Relaxed structures from a DFT study of one HF molecule in amorphous SiO2 with one OH group to six Si (modelled as Si36O75H6)

They can include metastable forms, forms that only their symmetry keeps from distorting, and reference structures, such as a clean host or a free molecule. Many lattices were held, and may come from another functional. Learned potentials proposed many of the starting structures, and made any amorphous part.

A cell of the film with one added HF (1 F, 7 H, 75 O and 36 Si atoms), relaxed in r2SCAN+rVV10:
119
Lattice="11.9688 -0.2539 -0.1469 -0.2523 11.9555 0.0988 -0.1467 0.0987 11.6706" pbc="T T T"
Si 11.28 1.579 -0.072
O 4.004 5.585 0.034
O 10.884 9.95 -0.037
O 3.462 0.848 0.066
O 7.782 3.174 0.074
O 5.178 3.307 0.336
Si -0.011 4.646 0.31
Si 8.065 4.779 0.261
O 0.891 1.574 0.361
Si 4.985 9.165 0.389
O 6.626 5.484 0.531
O 4.865 10.781 0.68
Si 5.165 4.843 0.855
O 10.555 1.155 1.306
O 8.857 8.827 1.289
O 9.067 5.127 1.486
O 11.61 4.291 1.745
O 5.442 8.402 1.726
H 5.658 0.102 2.263
H 6.185 8.693 2.276
O 4.878 4.861 2.429
Si 10.187 4.58 2.498
Si 10.844 0.191 2.575
O 5.441 0.982 2.605
O 9.504 10.971 2.669
O 0.085 11.711 2.732
Si 9.106 9.409 2.782
O 2.877 0.328 2.922
O 9.569 3.241 3.172
Si 4.138 1.141 3.553
H 10.28 7.616 3.563
O 10.246 8.587 3.567
O 7.669 9.412 3.573
Si 1.389 11.438 3.632
O 3.849 2.729 3.716
O 10.625 5.641 3.659
Si 4.532 4.194 3.844
O 1.737 9.842 3.833
O 10.661 1.04 3.972
Si 10.126 2.49 4.493
O 5.966 4.063 4.626
H 7.279 4.835 4.567
O 3.562 5.222 4.603
F 8.165 5.221 4.659
O 1.343 0.068 5.013
O 4.39 0.507 5.041
Si 11.431 5.126 4.99
O 1.024 5.649 4.972
O 4.086 9.778 4.952
O 11.239 3.504 5.115
Si 2.574 9.222 5.105
Si 7.562 10.041 5.086
H 9.221 11.635 5.129
O 6.32 11.062 5.177
O 2.626 7.63 5.292
H 6.056 3.634 5.495
Si 2.494 6.025 5.487
O 8.918 10.801 5.511
Si 4.782 11.065 5.646
O 9.03 2.213 5.66
O 7.35 8.837 6.136
O 10.872 5.967 6.245
O 1.926 9.902 6.458
Si 1.008 11.257 6.525
O 11.468 10.526 6.624
O 2.71 5.549 7.031
Si 8.6 2.857 7.095
O 6.992 3.118 7.077
O 8.406 6.662 7.165
O 4.563 10.902 7.24
O 9.348 4.229 7.384
Si 9.738 5.777 7.382
Si 8.141 8.232 7.401
O 1.764 0.355 7.538
O 1.908 3.064 7.488
O 4.497 3.639 7.541
O 9.593 8.917 7.579
Si 3.007 4.202 7.89
Si 10.535 10.168 7.884
O 5.524 1.231 8.028
O 11.626 1.563 8.043
Si 5.766 2.809 8.102
Si 1.285 1.752 8.207
O 8.993 1.882 8.328
H 2.314 9.146 8.306
O 9.67 11.461 8.296
Si 5.099 11.65 8.56
Si 10.267 0.977 8.74
O 7.266 8.457 8.737
O 10.402 6.186 8.797
O 6.499 10.976 9.003
O 11.532 9.818 9.107
O 2.728 9.189 9.179
O 2.953 4.484 9.477
O 6.133 3.226 9.612
O 1.871 1.755 9.703
Si 6.966 9.643 9.793
O 4.121 11.601 9.851
O 2.11 6.814 10.184
O 10.514 0.874 10.339
Si 9.961 6.336 10.336
Si 2.295 8.382 10.503
O 8.62 5.454 10.595
O 8.295 10.061 10.615
O 9.644 7.858 10.712
Si 2.583 5.398 10.757
O 5.858 9.086 10.813
Si 0.051 10.169 10.788
O 1.066 11.398 10.964
Si 1.835 0.945 11.097
O 0.868 8.833 11.13
O 5.976 1.125 11.248
Si 6.218 2.717 11.155
O 10.997 3.239 11.185
O 11.194 5.851 11.249
Si 4.655 0.171 11.268
Si 9.345 9.221 11.503
O 1.419 4.691 11.649
O 3.413 8.664 11.629

A cell of the film with one added HF (1 F, 7 H, 75 O and 36 Si atoms), relaxed in r2SCAN+rVV10:
119
Lattice="11.9688 -0.2539 -0.1469 -0.2523 11.9555 0.0988 -0.1467 0.0987 11.6706" pbc="T T T"
Si 11.312 1.612 -0.054
O 1.575 4.635 0.037
O 10.835 9.985 -0.039
O 3.474 0.81 0.055
O 7.766 3.167 0.087
O 5.154 3.307 0.303
Si 8.045 4.768 0.303
O 0.921 1.585 0.367
Si -0.007 4.675 0.357
Si 4.979 9.143 0.372
O 6.609 5.474 0.566
O 4.899 10.759 0.653
Si 5.131 4.841 0.837
H 0.464 8.128 1.03
O 10.59 1.223 1.332
O 8.863 8.837 1.321
O 9.044 5.101 1.531
O 5.447 8.37 1.697
O 11.59 4.303 1.784
F 0.137 7.801 1.873
H 6.225 8.615 2.217
H 5.636 0.076 2.275
O 4.749 4.86 2.38
Si 10.167 4.563 2.544
Si 10.813 0.213 2.575
O 5.388 0.966 2.561
O 9.394 11.07 2.608
O 0.027 11.671 2.736
Si 9.14 9.475 2.788
O 2.822 0.33 2.91
H 11.021 8.271 3.029
O 9.544 3.224 3.226
Si 4.099 1.143 3.527
O 10.352 8.746 3.551
O 7.75 9.379 3.636
Si 1.348 11.427 3.628
O 3.82 2.725 3.694
Si 4.553 4.18 3.826
O 10.536 5.571 3.76
O 1.708 9.831 3.823
O 10.665 1.022 3.997
Si 10.133 2.466 4.529
O 6.019 4.052 4.481
O 3.6 5.202 4.632
O 1.037 5.605 4.918
O 4.063 9.757 4.932
O 1.308 0.051 5.012
O 4.365 0.486 5.004
Si 11.453 5.083 5.016
Si 2.551 9.202 5.089
Si 7.57 10.048 5.118
O 6.302 11.04 5.146
O 11.262 3.457 5.156
H 9.22 11.655 5.163
O 2.601 7.61 5.272
H 6.191 3.745 5.382
Si 2.496 6 5.462
O 8.902 10.837 5.569
Si 4.762 11.05 5.613
O 9.037 2.186 5.694
O 7.337 8.86 6.182
O 10.97 5.91 6.317
O 1.908 9.881 6.447
Si 1.002 11.242 6.525
O 11.464 10.524 6.66
O 2.681 5.541 7.02
Si 8.598 2.84 7.119
O 6.998 3.124 7.086
O 8.463 6.654 7.071
O 4.541 10.901 7.21
O 9.344 4.224 7.369
Si 9.776 5.762 7.394
Si 8.158 8.205 7.398
O 1.773 0.341 7.532
O 1.897 3.05 7.478
O 4.476 3.626 7.57
O 9.595 8.908 7.6
Si 2.982 4.198 7.882
Si 10.539 10.151 7.915
O 5.558 1.213 8.016
O 11.631 1.54 8.054
Si 5.763 2.799 8.094
Si 1.29 1.736 8.201
O 9.002 1.875 8.356
H 2.224 9.127 8.351
O 9.687 11.438 8.371
Si 5.106 11.63 8.53
Si 10.277 0.972 8.771
O 10.363 6.188 8.83
O 7.295 8.367 8.755
O 6.487 10.894 8.946
O 11.539 9.755 9.131
O 2.565 9.26 9.246
O 2.874 4.506 9.464
O 6.139 3.213 9.604
O 1.885 1.738 9.696
Si 6.937 9.576 9.77
O 4.144 11.586 9.832
O 2.045 6.841 10.216
O 10.534 0.897 10.369
Si 9.941 6.335 10.373
O 8.605 5.458 10.644
Si 2.242 8.396 10.558
O 8.229 10.025 10.636
O 9.648 7.864 10.744
Si 2.559 5.417 10.757
O 5.795 9.023 10.757
Si 0.013 10.192 10.811
O 1.043 11.4 10.971
Si 1.847 0.942 11.096
Si 6.209 2.715 11.148
O 5.984 1.12 11.238
O 11.032 3.267 11.198
Si 4.676 0.154 11.251
O 11.193 5.864 11.264
O 0.818 8.848 11.267
Si 9.308 9.224 11.521
O 3.88 5.711 11.628
O 3.37 8.682 11.665

A cell of the film with one added HF (1 F, 7 H, 75 O and 36 Si atoms), relaxed in r2SCAN+rVV10:
119
Lattice="11.9688 -0.2539 -0.1469 -0.2523 11.9555 0.0988 -0.1467 0.0987 11.6706" pbc="T T T"
Si 11.306 1.613 -0.05
O 1.579 4.644 0.02
O 10.889 9.978 -0.03
O 3.49 0.872 0.065
O 7.785 3.205 0.089
O 5.178 3.335 0.326
Si 8.059 4.807 0.303
Si 4.983 9.195 0.3
O 0.914 1.602 0.389
Si 0.005 4.685 0.358
O 6.622 5.509 0.578
O 4.901 10.793 0.636
Si 5.147 4.867 0.862
O 10.566 1.194 1.322
O 8.835 8.862 1.264
O 9.059 5.144 1.536
O 5.398 8.416 1.674
O 11.607 4.325 1.794
H 6.153 8.693 2.22
H 5.71 0.16 2.334
O 4.79 4.897 2.412
H 4.1 7.871 2.441
Si 10.18 4.588 2.542
Si 10.845 0.21 2.577
O 5.431 1.046 2.6
O 9.494 10.999 2.645
O 0.081 11.731 2.738
F 3.254 7.644 2.834
Si 9.089 9.441 2.758
O 2.87 0.379 2.916
O 9.546 3.267 3.237
H 10.278 7.645 3.541
O 7.647 9.441 3.544
Si 4.129 1.198 3.557
O 10.218 8.613 3.551
Si 1.393 11.48 3.638
O 3.848 2.78 3.743
O 10.565 5.63 3.747
O 1.722 9.886 3.848
Si 4.586 4.236 3.867
O 10.654 1.043 3.982
Si 10.143 2.488 4.528
O 6.062 4.1 4.505
O 3.656 5.264 4.69
O 1.077 5.623 4.903
O 4.084 9.771 4.943
O 1.345 0.132 5.013
O 4.377 0.513 5.024
Si 11.496 5.112 5.009
O 11.278 3.491 5.129
Si 2.563 9.226 5.097
Si 7.555 10.066 5.064
H 9.217 11.665 5.108
O 6.306 11.071 5.164
H 6.23 3.81 5.412
O 2.565 7.657 5.425
Si 2.518 6.042 5.5
O 8.912 10.826 5.478
Si 4.763 11.072 5.628
O 9.06 2.208 5.705
O 7.38 8.851 6.109
O 11.006 5.952 6.299
O 1.931 9.953 6.447
Si 1.018 11.303 6.516
O 11.468 10.594 6.615
Si 8.615 2.886 7.12
O 7.017 3.171 7.092
O 2.67 5.552 7.053
O 8.516 6.702 7.074
O 4.555 10.93 7.225
O 9.373 4.269 7.325
Si 9.82 5.799 7.388
Si 8.194 8.257 7.363
O 1.916 3.07 7.497
O 1.776 0.376 7.551
O 4.498 3.661 7.56
O 9.623 8.972 7.576
Si 3.002 4.214 7.902
Si 10.542 10.241 7.879
O 5.572 1.254 8.012
O 11.634 1.591 8.053
Si 5.779 2.839 8.096
Si 1.293 1.767 8.221
H 2.305 9.19 8.243
O 9.653 11.522 8.289
O 9.013 1.956 8.383
Si 5.114 11.675 8.535
O 7.31 8.444 8.703
Si 10.278 1.021 8.761
O 10.41 6.184 8.834
O 6.503 10.962 8.962
O 2.709 9.204 9.123
O 11.536 9.919 9.111
O 2.931 4.483 9.494
O 6.147 3.248 9.611
O 1.865 1.763 9.722
Si 6.995 9.639 9.747
O 4.147 11.638 9.834
O 2.099 6.827 10.16
O 10.544 0.907 10.357
Si 9.969 6.356 10.371
Si 2.276 8.4 10.445
O 8.621 5.493 10.644
O 8.312 10.081 10.576
O 9.663 7.889 10.706
Si 2.585 5.425 10.759
O 5.899 9.068 10.781
Si 0.057 10.209 10.793
O 1.092 11.412 11.017
Si 1.852 0.966 11.122
O 0.853 8.848 11.083
O 6.001 1.155 11.246
Si 6.226 2.751 11.155
O 11.023 3.276 11.223
Si 4.681 0.206 11.252
O 11.193 5.884 11.299
Si 9.352 9.253 11.488
O 3.414 8.703 11.553
O 3.884 5.728 11.665

A cell of the film with one added HF (1 F, 7 H, 75 O and 36 Si atoms), relaxed in r2SCAN+rVV10:
119
Lattice="11.9688 -0.2539 -0.1469 -0.2523 11.9555 0.0988 -0.1467 0.0987 11.6706" pbc="T T T"
O 3.422 0.893 0.031
Si 11.235 1.596 -0.035
O 1.505 4.604 0.029
O 7.707 3.197 0.103
Si 4.862 9.124 0.175
O 5.102 3.331 0.255
Si 7.991 4.79 0.345
O 0.846 1.606 0.405
Si -0.064 4.658 0.404
O 4.734 10.717 0.405
O 6.547 5.506 0.618
Si 5.061 4.836 0.835
O 10.518 1.141 1.338
O 8.841 8.762 1.308
O 8.984 5.1 1.593
H 6.237 7.94 1.571
O 5.501 8.566 1.583
O 11.554 4.289 1.843
H 5.819 0.371 2.361
O 4.677 4.84 2.378
O 5.386 1.234 2.474
H 5.601 9.769 2.503
Si 10.834 0.154 2.585
Si 10.121 4.543 2.586
O 9.508 10.924 2.652
O 0.084 11.701 2.744
Si 9.143 9.359 2.796
O 2.86 0.392 2.889
F 5.537 10.643 2.932
O 9.503 3.206 3.26
Si 4.139 1.208 3.502
O 10.361 8.569 3.501
H 10.372 7.602 3.568
Si 1.415 11.468 3.626
O 7.764 9.314 3.653
O 3.777 2.763 3.811
O 10.509 5.569 3.807
O 1.784 9.877 3.837
Si 4.535 4.206 3.856
O 10.634 0.982 3.995
O 6.031 4.104 4.449
Si 10.111 2.421 4.541
O 3.634 5.274 4.662
O 4.485 0.44 4.899
O 1.046 5.554 4.899
O 1.366 0.09 5.013
Si 11.47 5.036 5.041
O 4.099 9.677 5.024
O 11.254 3.417 5.142
Si 2.557 9.213 5.129
Si 7.625 9.965 5.144
H 9.281 11.567 5.184
O 2.52 7.617 5.307
H 6.234 3.827 5.354
O 6.396 10.972 5.364
Si 2.48 6.005 5.486
O 8.983 10.73 5.563
Si 4.809 11.015 5.6
O 9.02 2.157 5.712
O 7.445 8.718 6.147
O 11.033 5.864 6.359
O 1.881 9.9 6.466
Si 0.997 11.276 6.52
O 11.441 10.588 6.618
O 2.649 5.522 7.038
Si 8.587 2.838 7.128
O 7.013 3.246 7.081
O 8.547 6.587 7.16
O 4.458 10.972 7.185
O 9.439 4.158 7.391
Si 8.242 8.151 7.412
O 1.741 0.362 7.548
O 1.838 3.051 7.5
Si 9.858 5.695 7.461
O 4.442 3.594 7.561
O 9.673 8.87 7.616
O 5.701 1.235 7.917
Si 2.952 4.174 7.894
Si 10.534 10.191 7.883
O 11.547 1.528 8.016
Si 5.777 2.827 8.061
Si 1.209 1.739 8.21
H 2.243 9.211 8.31
O 9.604 11.428 8.343
O 8.918 1.855 8.371
Si 5.081 11.692 8.469
O 7.335 8.37 8.726
Si 10.207 0.957 8.762
O 10.432 6.083 8.913
O 6.397 10.875 8.951
O 11.565 9.915 9.098
O 2.627 9.182 9.199
O 2.868 4.457 9.484
O 6.123 3.216 9.586
O 1.733 1.742 9.726
Si 6.886 9.55 9.727
O 4.049 11.794 9.708
O 1.955 6.776 10.155
O 10.489 0.902 10.358
Si 9.93 6.335 10.422
Si 2.146 8.341 10.482
O 5.705 8.9 10.62
Si 2.496 5.389 10.749
O 8.564 5.498 10.702
O 9.621 7.883 10.678
O 8.117 9.998 10.681
Si -0.017 10.201 10.808
Si 1.77 0.959 11.132
Si 6.17 2.725 11.133
O 0.739 8.82 11.131
O 1.024 11.39 11.082
Si 4.588 0.221 11.164
O 5.938 1.131 11.231
O 10.929 3.267 11.266
O 11.124 5.882 11.401
Si 9.262 9.215 11.504
O 3.803 5.715 11.643
O 3.281 8.562 11.614
O 10.625 10.095 11.592
